Relaxed structures from a DFT study of interstitial H in a stack of orthorhombic Hf0.5Zr0.5O2 between TiN(111) electrodes with 5.6 more O per nm²

They can include metastable forms and reference structures, such as a clean host or a free molecule. Learned potentials proposed many of the starting structures, and made any amorphous part.

A periodic cell (HHf36N60O162Ti80Zr36), relaxed in r2SCAN:
375
Lattice="15.1531 0 0 0 10.5307 0 -0.4786 1.3889 25.1728" pbc="T T T"
Ti 1.723 2.5 0.029
Ti 7.717 2.485 0.037
Ti 4.681 2.57 0.027
Ti 9.206 5.09 0.04
Ti 12.303 5.226 0.033
Ti 1.706 7.779 0.042
Ti 7.813 7.809 0.024
Ti 10.741 7.81 0.018
Ti 4.589 7.853 0.028
Ti 3.191 10.342 0.042
Ti 9.193 10.315 0.028
Ti 6.199 10.421 0
Ti 3.216 5.101 0.081
Ti 6.167 5.064 0.09
N 12.263 3.445 1.008
N 1.679 0.762 1.124
N 4.695 0.772 1.119
N 7.711 0.761 1.131
N 10.724 0.763 1.092
N 13.783 0.832 1.06
N 0.191 3.433 1.076
N 1.654 6.024 1.117
N 7.709 6.032 1.119
N 10.76 6.012 1.08
N 4.708 6.056 1.135
N 13.789 6.076 1.132
N 0.136 8.695 1.069
N 6.207 8.653 1.08
N 12.285 8.712 1.078
N 3.197 3.384 1.179
N 6.206 3.377 1.164
N 9.197 3.364 1.166
N 9.246 8.632 1.182
N 3.171 8.658 1.197
Ti 3.166 1.649 2.309
Ti 9.245 1.639 2.307
Ti 0.121 1.657 2.284
Ti 6.203 1.666 2.312
Ti 12.293 1.685 2.254
Ti 1.671 4.28 2.297
Ti 7.705 4.26 2.343
Ti 10.732 4.263 2.277
Ti 13.803 4.307 2.252
Ti 0.123 6.933 2.305
Ti 3.194 6.928 2.33
Ti 6.208 6.932 2.304
Ti 9.242 6.91 2.313
Ti 12.286 6.941 2.301
Ti 4.698 9.527 2.324
Ti 7.712 9.534 2.321
Ti 10.736 9.544 2.286
Ti 1.681 9.551 2.299
Ti 13.785 9.597 2.261
Ti 4.701 4.265 2.361
N 1.654 2.538 3.541
N 10.757 2.532 3.532
N 13.785 2.553 3.513
N 0.143 5.179 3.53
N 12.272 5.178 3.517
N 1.649 7.805 3.541
N 10.763 7.798 3.544
N 13.785 7.82 3.526
N 0.144 10.447 3.526
N 12.271 10.454 3.509
N 4.694 2.512 3.579
N 7.723 2.505 3.583
N 6.205 5.147 3.58
N 9.232 5.149 3.557
N 3.178 5.168 3.562
N 4.703 7.789 3.577
N 7.721 7.776 3.574
N 3.183 10.431 3.558
N 6.205 10.405 3.567
N 9.228 10.413 3.558
Ti 7.703 0.741 4.826
Ti 1.651 0.799 4.788
Ti 4.703 0.766 4.812
Ti 10.747 0.783 4.782
Ti 13.786 0.786 4.774
Ti 0.134 3.429 4.772
Ti 3.172 3.412 4.808
Ti 9.244 3.413 4.802
Ti 12.281 3.434 4.755
Ti 4.705 6.036 4.812
Ti 7.701 6.012 4.826
Ti 10.744 6.042 4.789
Ti 13.79 6.043 4.792
Ti 1.653 6.061 4.79
Ti 6.221 8.633 4.841
Ti 0.132 8.695 4.776
Ti 3.169 8.679 4.805
Ti 9.242 8.673 4.799
Ti 12.289 8.7 4.762
Ti 6.219 3.366 4.851
N 12.276 1.69 5.949
N 10.755 4.318 5.938
N 10.758 9.585 5.927
N 6.199 1.606 6.035
N 9.248 1.636 5.981
N 0.147 1.667 5.98
N 3.175 1.681 5.954
N 7.729 4.234 6.047
N 1.651 4.312 5.955
N 4.678 4.266 6.002
N 13.772 4.309 5.967
N 0.151 6.934 5.98
N 3.174 6.95 5.961
N 6.199 6.873 6.036
N 9.252 6.904 5.983
N 12.274 6.953 5.958
N 4.68 9.531 5.998
N 7.729 9.5 6.045
N 1.654 9.58 5.954
N 13.776 9.582 5.966
Ti 10.778 2.593 7.034
Ti 12.216 5.189 7.032
Ti 10.781 7.87 7.039
Ti 12.218 10.459 7.025
Ti 7.735 2.435 7.111
Ti 4.659 2.525 7.1
Ti 1.695 2.568 7.051
Ti 13.786 2.576 7.053
Ti 6.191 5.102 7.108
Ti 0.152 5.172 7.067
Ti 3.147 5.216 7.051
Ti 9.263 5.166 7.093
Ti 7.739 7.703 7.111
Ti 1.69 7.838 7.055
Ti 4.665 7.796 7.098
Ti 13.79 7.841 7.055
Ti 0.156 10.435 7.063
Ti 6.192 10.368 7.109
Ti 9.271 10.423 7.09
Ti 3.15 10.483 7.054
O 1.636 0.84 8.341
O 10.757 0.853 8.269
O 3.168 3.484 8.291
O 12.299 3.481 8.334
O 1.636 6.106 8.343
O 10.751 6.14 8.28
O 3.172 8.749 8.292
O 12.31 8.763 8.309
O 4.563 0.628 8.54
O 7.555 0.625 8.532
O 13.978 0.807 8.527
O 6.358 3.234 8.53
O 9.366 3.26 8.525
O -0.026 3.435 8.528
O 4.556 5.894 8.534
O 7.546 5.881 8.522
O 13.986 6.072 8.539
O 6.369 8.514 8.54
O 9.367 8.52 8.518
O -0.029 8.704 8.539
Hf 0.472 1.776 9.781
Hf 13.463 4.417 9.778
Hf 0.467 7.036 9.789
Hf 13.464 9.676 9.77
Hf 5.873 1.557 9.892
Hf 8.035 4.186 9.87
Hf 5.861 6.815 9.889
Hf 8.017 9.457 9.852
Hf 10.617 1.951 9.991
Hf 3.3 4.585 10.017
Hf 10.583 7.196 10.019
Hf 3.309 9.85 10.017
O 12.082 5.791 10.609
O 12.091 11.083 10.623
O 1.842 3.182 10.653
O 9.249 5.743 10.716
O 1.842 8.448 10.655
O 9.311 11.066 10.748
O 4.602 3.137 10.783
O 4.612 8.412 10.788
O 12.016 8.527 10.819
O 1.914 0.637 10.873
O 7.219 2.59 10.942
O 12.021 3.257 10.855
O 6.656 5.193 10.905
O 1.904 5.898 10.875
O 7.215 7.834 10.945
O 6.707 10.487 10.95
O 14.514 3.187 11.136
O 14.505 8.445 11.147
O 14.575 11.075 11.136
O 14.565 5.822 11.162
O 9.434 8.634 11.191
O 4.446 0.671 11.262
O 9.484 3.297 11.252
O 4.431 5.942 11.26
Zr 13.048 1.912 12.138
Zr 3.075 2.118 12.092
Zr 10.858 4.694 12.082
Zr 3.077 7.386 12.096
Zr 10.854 10.013 12.052
Zr 0.896 4.556 12.175
Zr 13.041 7.203 12.151
Zr 0.903 9.823 12.168
O 10.663 6.811 12.263
Zr 8.444 1.685 12.407
Zr 5.465 4.337 12.423
Zr 8.458 7.014 12.412
Zr 5.457 9.619 12.444
O 1.65 3.065 13.439
O 11.826 3.199 13.398
O 12.403 5.637 13.367
O 7.078 5.772 13.421
O 2.124 5.854 13.437
O 1.648 8.339 13.448
O 6.89 8.396 13.446
O 11.903 8.538 13.411
O 12.296 10.981 13.41
O 2.11 11.111 13.447
O 6.868 3.125 13.457
O 7.026 11.026 13.456
O 4.313 2.668 13.702
O 4.328 7.938 13.703
O 9.607 10.537 13.664
O 9.658 5.205 13.76
O 14.196 2.442 13.881
O -0.189 5.063 13.938
O 14.199 7.7 13.881
O -0.237 10.357 13.886
O 9.212 2.575 14.073
O 4.711 5.248 14.097
O 9.205 7.87 14.117
O 4.685 10.517 14.114
Hf 10.908 1.602 14.6
Hf 10.933 6.873 14.554
Hf 0.717 1.567 14.704
Hf 5.823 1.64 14.739
Hf 3.025 4.247 14.655
Hf 13.254 4.185 14.66
Hf 8.096 4.251 14.718
Hf 0.723 6.833 14.702
Hf 5.848 6.897 14.727
Hf 3.015 9.506 14.671
Hf 8.095 9.538 14.727
Hf 13.249 9.492 14.68
O 12.197 5.613 15.841
O 11.853 2.965 15.894
O 11.843 8.237 15.89
O 12.193 10.867 15.915
O 1.745 2.96 15.955
O 6.781 3.008 16.006
O 2.098 5.597 15.969
O 7.13 5.633 15.973
O 1.75 8.222 15.971
O 6.794 8.274 16.004
O 2.082 10.859 15.982
O 7.126 10.909 15.981
O 9.832 6.359 16.325
O 9.818 1.075 16.359
O 4.114 3.72 16.407
O 4.116 8.985 16.417
O 14.246 8.961 16.434
O -0.299 1.042 16.452
O 4.778 1.134 16.518
O 9.147 3.741 16.457
O 14.223 3.69 16.453
O -0.284 6.317 16.452
O 4.785 6.403 16.498
O 9.139 9.033 16.482
Zr 10.834 4.602 17.14
Zr 13.191 1.934 17.208
Zr 8.2 1.961 17.235
Zr 8.228 7.214 17.245
Zr 13.204 7.222 17.171
Zr 10.818 9.857 17.208
Zr 3.105 1.967 17.276
Zr 0.723 4.576 17.253
Zr 5.739 4.612 17.276
Zr 3.121 7.232 17.277
Zr 0.723 9.843 17.291
Zr 5.752 9.864 17.271
O 12.196 5.86 18.403
O 11.819 3.228 18.45
O 7.126 5.931 18.529
O 11.849 8.493 18.453
O 12.18 11.134 18.516
O 7.138 11.179 18.517
O 1.744 3.266 18.566
O 6.81 3.301 18.576
O 2.078 5.894 18.557
O 1.769 8.535 18.584
O 6.793 8.555 18.607
O 2.07 11.174 18.578
O 9.773 5.218 18.835
O 14.241 2.538 18.93
O 14.244 7.849 18.922
O 9.786 10.463 18.947
O 4.146 2.621 19.004
O 9.192 2.564 18.973
O -0.318 5.199 18.972
O 4.713 5.232 19.022
O 9.213 7.844 18.959
O 4.157 7.867 19.022
O -0.313 10.455 19.023
O 4.721 10.495 19.005
Hf 5.822 1.713 19.737
Hf 13.152 4.274 19.69
Hf 10.903 6.908 19.703
Hf 0.688 1.673 19.811
Hf 10.839 1.669 19.759
Hf 3.072 4.311 19.822
Hf 8.215 4.333 19.783
Hf 0.681 6.931 19.767
Hf 5.821 6.963 19.802
Hf 13.16 9.529 19.756
Hf 3.125 9.563 19.845
Hf 8.184 9.552 19.81
O 12.17 5.606 20.924
O 11.827 2.983 21.027
O 11.81 8.256 21.011
O 7.086 10.895 21.048
O 2.052 5.634 21.143
O 7.098 5.587 21.068
O 12.19 10.936 21.121
O 1.678 2.997 21.16
O 6.75 3.003 21.177
O 9.707 6.217 21.236
O 6.802 8.225 21.244
O 1.674 8.265 21.178
O 2.108 10.89 21.167
O 14.195 3.641 21.336
O 9.221 3.621 21.429
O -0.359 6.358 21.41
O 14.148 8.972 21.422
O 9.711 11.515 21.379
O 4.726 11.64 21.398
O 4.089 3.691 21.545
O 4.742 6.358 21.479
O 9.222 8.875 21.464
O -0.319 11.554 21.512
O 4.129 8.923 21.562
Zr 8.199 1.954 22.229
Zr 10.82 9.821 22.221
Zr 3.107 1.967 22.26
Zr 13.261 2.064 22.337
Zr 10.842 4.676 22.289
Zr 3.071 7.099 22.314
Zr 8.266 7.07 22.283
Zr 0.587 9.81 22.264
Zr 5.651 10.073 22.345
Zr 0.434 4.705 22.363
Zr 5.687 4.68 22.384
Zr 13.245 7.259 22.526
H 5.731 7.695 23.209
O 11.668 6.263 23.316
O 14.044 5.478 23.614
O 11.834 3.189 23.721
O 9.48 5.313 23.741
O 6.947 5.925 23.703
O 11.861 8.791 23.692
O 7.156 10.99 23.746
O -0.297 3.012 23.811
O -0.261 8.39 23.807
O 4.229 10.941 23.831
O 5.732 3.204 23.9
O 1.466 5.703 23.883
O 4.216 5.697 23.883
O 5.703 8.422 23.855
O 1.222 10.901 23.923
O 13.319 11.158 23.873
O 8.657 2.833 23.996
O 2.727 2.962 23.988
O 8.73 8.185 23.975
O 2.706 8.261 23.969
O 10.219 10.885 23.951
Ti 13.388 3.973 25.088
Ti -0.362 6.62 25.11
Ti 13.305 9.178 25.103
Ti -0.306 11.878 25.147
Ti 10.178 3.906 25.159
Ti 11.778 11.868 25.152

A periodic cell (HHf36N60O162Ti80Zr36), relaxed in r2SCAN:
375
Lattice="15.1531 0 0 0 10.5307 0 -0.4786 1.3889 25.1728" pbc="T T T"
Ti 1.73 2.483 0.034
Ti 7.721 2.503 0.022
Ti 10.697 2.464 0.019
Ti 4.684 2.567 0.011
Ti 9.228 5.049 0.031
Ti 12.306 5.198 0.038
Ti 1.695 7.766 0.049
Ti 4.64 7.838 0.006
Ti 10.777 7.784 0.025
Ti 9.2 10.339 0.033
Ti 3.22 5.11 0.069
Ti 3.186 10.358 0.05
N 12.273 3.43 1.03
N 10.731 0.735 1.119
N 1.677 0.76 1.139
N 4.697 0.781 1.121
N 7.709 0.761 1.13
N 13.791 0.82 1.069
N 0.198 3.422 1.087
N 6.21 3.422 1.112
N 1.665 6.015 1.124
N 7.728 6.03 1.092
N 10.775 5.981 1.099
N 4.699 6.061 1.139
N 13.797 6.063 1.127
N 9.231 8.61 1.123
N 0.14 8.691 1.079
N 6.227 8.675 1.067
N 12.297 8.7 1.091
N 9.214 3.342 1.177
N 3.202 3.388 1.169
N 3.177 8.653 1.177
Ti 3.178 1.65 2.307
Ti 9.238 1.623 2.314
Ti 0.137 1.652 2.292
Ti 6.211 1.657 2.309
Ti 12.296 1.664 2.272
Ti 10.742 4.249 2.296
Ti 1.681 4.282 2.302
Ti 4.715 4.274 2.331
Ti 7.705 4.267 2.323
Ti 13.81 4.297 2.261
Ti 0.13 6.921 2.301
Ti 3.201 6.929 2.327
Ti 6.219 6.924 2.282
Ti 9.24 6.904 2.288
Ti 12.297 6.929 2.304
Ti 4.695 9.537 2.322
Ti 7.719 9.523 2.305
Ti 10.745 9.537 2.286
Ti 1.682 9.556 2.304
Ti 13.789 9.579 2.272
N 1.661 2.535 3.543
N 10.761 2.518 3.543
N 13.791 2.544 3.519
N 0.149 5.171 3.535
N 12.28 5.167 3.525
N 1.655 7.799 3.541
N 10.762 7.785 3.539
N 13.792 7.81 3.531
N 0.146 10.441 3.535
N 12.277 10.439 3.518
N 4.702 2.518 3.567
N 7.723 2.509 3.572
N 6.211 5.148 3.564
N 9.234 5.141 3.553
N 3.186 5.165 3.559
N 4.709 7.789 3.566
N 7.728 7.772 3.557
N 3.188 10.429 3.559
N 6.211 10.404 3.558
N 9.227 10.398 3.556
Ti 7.706 0.737 4.814
Ti 1.654 0.792 4.787
Ti 4.707 0.765 4.806
Ti 10.753 0.772 4.784
Ti 13.791 0.781 4.777
Ti 0.141 3.418 4.777
Ti 3.18 3.408 4.805
Ti 6.222 3.365 4.834
Ti 9.244 3.402 4.802
Ti 12.286 3.423 4.765
Ti 4.709 6.032 4.8
Ti 7.71 6.011 4.812
Ti 10.748 6.032 4.785
Ti 13.795 6.041 4.794
Ti 1.655 6.055 4.79
Ti 6.224 8.631 4.826
Ti 0.14 8.684 4.78
Ti 3.175 8.674 4.804
Ti 9.244 8.661 4.791
Ti 12.289 8.689 4.766
N 10.756 4.309 5.939
N 10.757 9.575 5.933
N 6.203 1.602 6.027
N 9.252 1.63 5.977
N 0.153 1.662 5.982
N 3.181 1.677 5.953
N 12.277 1.68 5.95
N 7.731 4.23 6.039
N 1.656 4.305 5.955
N 4.685 4.266 5.991
N 13.778 4.301 5.977
N 0.156 6.928 5.981
N 3.182 6.945 5.96
N 6.203 6.867 6.023
N 9.255 6.897 5.978
N 12.277 6.943 5.956
N 4.685 9.53 5.987
N 7.734 9.493 6.036
N 1.66 9.574 5.958
N 13.78 9.571 5.97
Ti 10.779 2.583 7.036
Ti 3.153 5.209 7.047
Ti 12.215 5.186 7.036
Ti 10.783 7.855 7.036
Ti 12.223 10.456 7.03
Ti 7.734 2.424 7.108
Ti 4.669 2.527 7.095
Ti 1.704 2.562 7.052
Ti 13.786 2.559 7.059
Ti 6.196 5.096 7.101
Ti 0.161 5.171 7.069
Ti 9.262 5.165 7.089
Ti 7.737 7.691 7.106
Ti 1.696 7.827 7.056
Ti 4.678 7.799 7.093
Ti 13.792 7.827 7.06
Ti 0.159 10.433 7.066
Ti 6.196 10.355 7.104
Ti 9.267 10.426 7.087
Ti 3.158 10.48 7.05
O 1.638 0.835 8.344
O 10.757 0.848 8.272
O 3.174 3.482 8.288
O 12.3 3.474 8.336
O 1.641 6.099 8.349
O 10.751 6.134 8.283
O 3.178 8.747 8.287
O 12.311 8.753 8.31
O 4.569 0.625 8.528
O 7.568 0.62 8.514
O 13.974 0.8 8.524
O 6.353 3.228 8.514
O 9.363 3.255 8.52
O -0.026 3.427 8.525
O 4.565 5.893 8.518
O 7.563 5.872 8.499
O 13.985 6.064 8.537
O 6.358 8.511 8.518
O 9.366 8.515 8.51
O -0.03 8.697 8.538
Hf 0.467 1.773 9.784
Hf 13.459 4.414 9.784
Hf 0.462 7.033 9.794
Hf 8.025 9.459 9.848
Hf 13.461 9.672 9.776
Hf 5.865 1.559 9.888
Hf 8.039 4.189 9.866
Hf 5.847 6.821 9.885
Hf 10.618 1.949 9.997
Hf 3.289 4.585 10.018
Hf 10.584 7.197 10.022
Hf 3.299 9.849 10.016
O 1.834 3.182 10.649
O 12.081 5.79 10.612
O 1.835 8.447 10.649
O 12.09 11.082 10.625
O 9.247 5.743 10.718
O 9.305 11.07 10.749
O 4.596 3.136 10.774
O 4.61 8.412 10.784
O 12.015 8.53 10.824
O 1.906 0.637 10.875
O 7.222 2.583 10.928
O 12.018 3.259 10.862
O 6.633 5.18 10.872
O 1.894 5.899 10.88
O 7.239 7.813 10.902
O 6.687 10.472 10.922
O 14.51 3.184 11.135
O 14.502 8.441 11.147
O 14.569 11.073 11.136
O 14.557 5.819 11.164
O 9.438 8.642 11.19
O 4.436 0.675 11.254
O 9.483 3.302 11.252
O 4.42 5.946 11.253
Zr 3.065 2.121 12.09
Zr 10.857 4.699 12.088
Zr 3.066 7.389 12.094
Zr 10.854 10.02 12.058
Zr 13.043 1.916 12.151
Zr 0.888 4.558 12.184
Zr 13.033 7.207 12.165
Zr 0.895 9.826 12.174
O 10.667 6.817 12.258
Zr 8.449 1.697 12.409
Zr 5.459 4.337 12.412
Zr 8.46 7.022 12.407
Zr 5.442 9.63 12.438
O 1.646 3.069 13.446
O 6.872 3.131 13.444
O 11.82 3.206 13.408
O 12.392 5.646 13.386
O 7.068 5.772 13.387
O 2.116 5.857 13.443
O 1.64 8.341 13.447
O 6.897 8.4 13.391
O 11.896 8.546 13.421
O 7.011 11.033 13.431
O 12.288 10.99 13.423
O 2.1 11.116 13.449
O 4.312 2.676 13.684
O 4.325 7.95 13.685
O 9.598 10.554 13.655
O 9.65 5.218 13.755
O 14.19 2.449 13.886
O -0.201 5.067 13.938
O 14.193 7.706 13.883
O -0.246 10.361 13.888
O 9.215 2.584 14.077
O 4.699 5.248 14.081
O 9.201 7.875 14.118
O 4.674 10.522 14.111
Hf 10.908 1.611 14.625
Hf 10.928 6.878 14.574
Hf 0.708 1.571 14.716
Hf 5.816 1.648 14.726
Hf 3.015 4.247 14.664
Hf 13.245 4.191 14.679
Hf 8.098 4.258 14.709
Hf 0.71 6.835 14.711
Hf 5.838 6.897 14.694
Hf 2.998 9.512 14.676
Hf 8.083 9.548 14.702
Hf 13.242 9.498 14.697
O 11.849 2.97 15.913
O 12.184 5.61 15.864
O 7.127 5.65 15.936
O 11.839 8.235 15.904
O 6.78 8.294 15.933
O 12.18 10.866 15.93
O 1.739 2.959 15.968
O 6.779 3.017 15.99
O 2.087 5.593 15.977
O 1.74 8.219 15.969
O 2.068 10.857 15.989
O 7.123 10.926 15.96
O 9.824 6.363 16.334
O 9.811 1.093 16.369
O 4.112 3.714 16.392
O 4.1 8.984 16.4
O 14.239 8.965 16.443
O 14.838 1.046 16.453
O 4.765 1.146 16.497
O 14.223 3.694 16.46
O 9.134 3.759 16.469
O -0.299 6.32 16.456
O 4.784 6.41 16.473
O 9.127 9.055 16.464
Zr 13.192 1.945 17.233
Zr 8.189 1.974 17.245
Zr 5.747 4.597 17.241
Zr 10.817 4.62 17.18
Zr 8.197 7.236 17.202
Zr 13.193 7.225 17.2
Zr 5.734 9.873 17.227
Zr 10.802 9.866 17.228
Zr 3.104 1.971 17.296
Zr 0.714 4.583 17.275
Zr 3.112 7.224 17.27
Zr 0.71 9.85 17.309
O 12.166 5.889 18.433
O 11.821 3.248 18.471
O 7.133 5.902 18.482
O 6.782 8.53 18.48
O 11.84 8.514 18.473
O 7.124 11.165 18.504
O 12.172 11.153 18.535
O 1.752 3.287 18.583
O 6.794 3.284 18.564
O 2.066 5.908 18.571
O 1.767 8.55 18.586
O 2.058 11.189 18.588
O 14.249 2.561 18.942
O 9.774 5.218 18.904
O 9.193 7.852 18.918
O 14.248 7.866 18.93
O 4.135 2.592 19.033
O 9.182 2.57 18.983
O -0.335 5.22 18.978
O 4.692 5.202 18.952
O 4.14 7.864 18.995
O -0.321 10.477 19.03
O 4.718 10.482 18.977
O 9.777 10.491 18.956
Hf 13.141 4.3 19.715
Hf 5.797 6.917 19.711
Hf 8.129 9.568 19.727
Hf 0.698 1.699 19.834
Hf 5.813 1.676 19.778
Hf 10.832 1.694 19.78
Hf 8.176 4.332 19.796
Hf 0.688 6.948 19.779
Hf 10.844 6.938 19.752
Hf 13.157 9.546 19.765
Hf 3.136 9.567 19.846
Hf 3.084 4.31 19.86
O 12.153 5.636 20.942
O 11.834 3.011 21.045
O 6.724 8.259 21.016
O 11.818 8.279 21.028
O 7.16 10.897 21.045
O 7.092 5.636 21.05
O 12.202 10.949 21.139
O 1.715 2.994 21.176
O 6.761 3.027 21.165
O 2.066 5.648 21.178
O 1.679 8.269 21.18
O 2.127 10.891 21.178
O 14.209 3.646 21.348
O 9.207 3.672 21.444
O 4.72 6.284 21.377
O 9.675 6.334 21.352
O -0.358 6.354 21.415
O 9.21 8.939 21.384
O 14.167 8.979 21.422
O 4.792 11.555 21.434
O 9.765 11.584 21.439
O 4.135 3.654 21.544
O 4.123 8.881 21.541
O -0.306 11.563 21.529
Zr 8.18 1.955 22.238
Zr 10.805 9.833 22.215
Zr 3.196 1.918 22.267
Zr 13.261 2.072 22.345
Zr 10.811 4.721 22.291
Zr 3.157 7.158 22.292
Zr 8.125 7.296 22.27
Zr 0.603 9.816 22.265
Zr 0.458 4.71 22.365
Zr 5.707 4.713 22.378
Zr 5.787 9.852 22.398
Zr 13.252 7.275 22.512
H 7.453 9.113 22.959
O 11.695 6.304 23.324
O 14.037 5.478 23.62
O 11.848 3.175 23.747
O 7.053 5.864 23.733
O 11.902 8.825 23.684
O -0.288 3.014 23.831
O 4.222 5.703 23.849
O -0.263 8.381 23.817
O 7.128 11.183 23.779
O 5.729 3.219 23.902
O 9.637 5.229 23.879
O 1.424 5.663 23.945
O 5.571 8.384 23.944
O 1.213 10.888 23.945
O 4.197 10.971 23.877
O 13.331 11.168 23.891
O 8.686 2.842 24.011
O 2.736 2.953 23.985
O 8.983 8.054 24
O 2.687 8.255 23.977
O 10.218 10.861 23.971
Ti 13.394 3.966 25.092
Ti -0.341 6.596 25.113
Ti 7.283 9.141 25.096
Ti 13.313 9.174 25.108
Ti -0.295 11.873 25.15
Ti 5.694 6.585 25.159
Ti 5.714 11.847 25.152
Ti 11.779 11.849 25.159
